Relaxed structures: P63/mmc NbSe2(0001) on P63/mmc Pt2Si3(0001)

4 cells of NbSe2(0001) on 3 of Pt2Si3(0001), with [2-1-10] along [1-100]; the film is strained by −2.5% and −2.5% in the plane and +1.5% along its normal. The learned potential PET-MAD placed the film on the substrate, for up to three pairs of terminations. DFT then relaxed up to 6 Å on each side of the interface, with the rest of the substrate held and the rest of the film rigid, and the same atoms of each slab alone.

The interface (8 Nb, 12 Pt, 16 Se and 18 Si atoms), relaxed in r2SCAN+rVV10:
54
Lattice="0 6.7595 0 -5.8539 -3.3798 0 0 0 35.84" pbc="T T F"
Si -3.909 0.006 6.828
Si -0.006 0.005 6.828
Si -1.958 3.385 6.828
Pt -1.958 -1.121 7.62
Pt -3.909 2.259 7.62
Pt -0.006 2.259 7.62
Si -3.909 -2.249 8.568
Si -1.957 1.131 8.568
Si -0.006 4.511 8.568
Si -5.852 -1.129 10.12
Si -3.9 2.251 10.12
Si -1.949 5.631 10.12
Pt -5.852 1.125 10.971
Pt -1.949 1.125 10.971
Pt -3.9 4.504 10.971
Si -3.923 0.013 12.315
Si -0.024 0.014 12.368
Si -1.974 3.395 12.37
Pt -3.944 -2.199 13.679
Pt -2.017 1.142 13.682
Pt -0.018 4.518 13.682
Si -1.964 -1.117 14.517
Si -3.939 2.309 14.519
Si -0.061 2.26 14.52
Si -3.925 -2.115 16.145
Si -5.761 1.076 16.146
Si -2.079 1.073 16.144
Pt -0.135 2.196 16.87
Pt -3.924 2.398 16.868
Pt -1.848 5.576 16.866
Se -3.924 0.018 19.234
Se -0.938 1.746 19.346
Se -3.93 3.329 19.346
Se -1.061 5.121 19.345
Nb -3.019 -1.6 21.015
Nb -5.776 0.044 21.015
Nb -0.026 0.016 21.024
Nb -2.983 1.609 21.014
Se -0.995 1.728 22.662
Se -3.91 3.384 22.663
Se -1.02 5.081 22.665
Se -3.926 0.018 22.773
Se -4.893 -1.665 25.699
Se -1.966 0.025 25.699
Se -4.893 1.715 25.699
Se -1.966 3.405 25.699
Nb -2.942 -1.666 27.379
Nb -0.015 0.024 27.379
Nb -2.942 1.714 27.379
Nb -0.015 3.404 27.379
Se -4.894 -1.664 29.081
Se -1.967 0.026 29.081
Se -4.894 1.716 29.081
Se -1.967 3.405 29.081

The strained slab of P63/mmc NbSe2(0001) alone (8 Nb and 16 Se atoms), relaxed in r2SCAN+rVV10:
24
Lattice="0 6.7595 0 -5.8539 -3.3798 0 0 0 23.04" pbc="T T F"
Se -3.926 0.023 6.632
Se -1 1.713 6.633
Se -3.926 3.403 6.629
Se -1 5.093 6.634
Nb -2.955 -1.671 8.331
Nb -0.021 0.022 8.331
Nb -2.954 1.713 8.331
Nb -0.024 3.4 8.331
Se -3.924 0.025 10.012
Se -0.998 1.714 10.011
Se -3.925 3.404 10.015
Se -0.998 5.095 10.01
Se -4.893 -1.653 12.995
Se -1.966 0.036 12.995
Se -4.893 1.726 12.995
Se -1.966 3.416 12.995
Nb -2.942 -1.654 14.675
Nb -0.015 0.035 14.675
Nb -2.942 1.725 14.675
Nb -0.015 3.415 14.675
Se -4.895 -1.653 16.378
Se -1.968 0.037 16.378
Se -4.895 1.727 16.378
Se -1.968 3.417 16.378

The interface (8 Nb, 12 Pt, 16 Se and 18 Si atoms), relaxed in r2SCAN+rVV10:
54
Lattice="0 6.7595 0 -5.8539 -3.3798 0 0 0 35.84" pbc="T T F"
Pt -3.913 -2.249 6.872
Pt -1.962 1.131 6.872
Pt -0.01 4.511 6.872
Si -1.962 -1.123 7.469
Si -3.913 2.257 7.469
Si -0.011 2.257 7.469
Si -3.91 -2.246 9.204
Si -1.959 1.134 9.204
Si -0.007 4.514 9.204
Pt -1.959 -1.119 9.951
Pt -3.91 2.261 9.951
Pt -0.008 2.261 9.951
Si -3.908 0.006 11.311
Si -0.006 0.006 11.311
Si -1.957 3.386 11.311
Pt -5.853 -1.152 12.667
Pt -3.855 2.224 12.669
Pt -1.924 5.646 12.667
Si -5.838 1.118 13.54
Si -3.887 4.498 13.524
Si -1.936 1.12 13.643
Si -1.968 -1.093 15.102
Si -3.903 2.251 15.101
Si -0.039 2.259 15.102
Pt -3.925 -2.24 15.944
Pt -0.022 4.522 15.972
Pt -1.973 1.141 16.144
Si -4.022 -0.065 16.992
Si -5.747 3.333 17.003
Si -1.976 3.517 16.992
Se -4.842 -0.527 19.337
Se -4.949 2.864 19.345
Se -1.973 4.451 19.337
Se -1.969 1.137 19.366
Nb -3.915 -2.234 21.04
Nb -1.056 -0.489 21.059
Nb -3.831 1.142 21.06
Nb -1.026 2.748 21.061
Se -4.897 -0.55 22.706
Se -4.902 2.823 22.697
Se -1.964 4.51 22.707
Se -1.969 1.136 22.819
Se -2.941 -0.553 25.77
Se -0.014 1.137 25.77
Se -2.941 2.827 25.77
Se -0.014 4.517 25.77
Nb -3.917 -2.244 27.45
Nb -0.99 -0.554 27.45
Nb -3.917 1.136 27.45
Nb -0.99 2.826 27.45
Se -2.942 -0.552 29.152
Se -0.015 1.137 29.152
Se -2.942 2.827 29.152
Se -0.015 4.517 29.152

The interface (8 Nb, 12 Pt, 16 Se and 18 Si atoms), relaxed in r2SCAN+rVV10:
54
Lattice="0 6.7595 0 -5.8539 -3.3798 0 0 0 35.84" pbc="T T F"
Si -3.895 -2.232 6.778
Si -5.846 1.148 6.778
Si -1.943 1.148 6.778
Pt -5.846 -1.106 7.454
Pt -1.943 -1.106 7.454
Pt -3.894 2.274 7.454
Si -5.849 -3.364 8.7
Si -3.898 0.016 8.7
Si -1.946 3.395 8.7
Pt -1.96 -1.127 10.172
Pt -3.911 2.253 10.172
Pt -0.009 2.253 10.172
Si -3.91 -2.252 11.036
Si -1.959 1.127 11.036
Si -0.007 4.507 11.036
Si -1.957 -1.101 12.58
Si -3.902 2.263 12.582
Si -0.019 2.263 12.581
Pt -3.906 -2.235 13.396
Pt -0.004 4.521 13.414
Pt -1.954 1.139 13.515
Si -0.01 -0.006 14.848
Si -3.874 0.002 14.869
Si -1.937 3.349 14.864
Pt -5.847 1.11 16.091
Pt -3.901 4.485 16.051
Pt -1.948 1.109 16.292
Si -5.72 -1.081 17.038
Si -4.015 2.32 17.041
Si -1.963 5.472 17.036
Se -4.91 -0.639 19.36
Se -1.922 1.09 19.366
Se -4.782 2.75 19.367
Se -1.93 4.542 19.359
Nb -0.986 -0.511 21.07
Nb -3.776 1.074 21.072
Nb -1.005 2.704 21.072
Nb -3.872 4.475 21.064
Se -4.859 -0.596 22.722
Se -4.846 2.77 22.717
Se -1.914 4.476 22.72
Se -1.921 1.09 22.842
Se -5.817 -2.287 25.785
Se -2.89 -0.597 25.785
Se -5.817 1.092 25.785
Se -2.89 2.782 25.785
Nb -3.866 1.091 27.465
Nb -0.939 2.781 27.465
Nb -3.866 4.471 27.465
Nb -0.939 6.161 27.465
Se -5.818 -2.287 29.168
Se -2.891 -0.597 29.168
Se -5.818 1.093 29.168
Se -2.891 2.783 29.168
